Relaxed structures from a DFT study of the gas-phase ligand exchange TaF5 + Zn(C2H5)2 → Ta(C2H5)F4 + Zn(C2H5)F

They can include metastable forms and fragments. Learned potentials proposed many of the starting structures.

The products' complex (4 C, 5 F, 10 H, 1 Ta and 1 Zn atoms, singlet), relaxed in ωB97X-D3(BJ):
21
pbc="F F F"
Ta 1.948 -1.071 -0.303
F 2.313 0.044 1.386
F 3.41 -0.604 -1.351
F 2.696 -2.624 0.394
F 1.089 0.666 -0.685
F 0.293 -1.231 0.826
Zn 0.411 0.796 1.416
C -0.796 2.065 2.268
H -0.993 1.71 3.293
H -0.26 3.022 2.373
C -2.114 2.266 1.506
H -1.944 2.643 0.485
H -2.683 1.327 1.414
H -2.77 2.993 2.016
C 0.743 -2.002 -1.804
H 0.569 -3.024 -1.416
H 1.422 -2.117 -2.672
C -0.575 -1.344 -2.21
H -1.111 -1.941 -2.967
H -1.241 -1.235 -1.34
H -0.408 -0.34 -2.629

The reactants' complex (4 C, 5 F, 10 H, 1 Ta and 1 Zn atoms, singlet), relaxed in ωB97X-D3(BJ):
21
pbc="F F F"
Ta 0.233 2.025 -0.737
F 1.402 0.561 -0.476
F 0.448 2.274 -2.54
F -1.165 0.751 -0.754
F 1.573 3.161 -0.088
F -1.035 3.353 -0.371
Zn -0.167 -1.283 0.692
C -0.115 -2.631 -0.72
H -1.043 -3.229 -0.67
H 0.701 -3.343 -0.495
C 0.065 -2.069 -2.139
H -0.756 -1.387 -2.415
H 1.004 -1.5 -2.237
H 0.091 -2.866 -2.904
C -0.247 -0.086 2.258
H 0.539 -0.395 2.969
H -1.203 -0.267 2.782
C -0.108 1.415 1.995
H 0.885 1.665 1.574
H -0.157 2.049 2.896
H -0.944 1.801 1.379
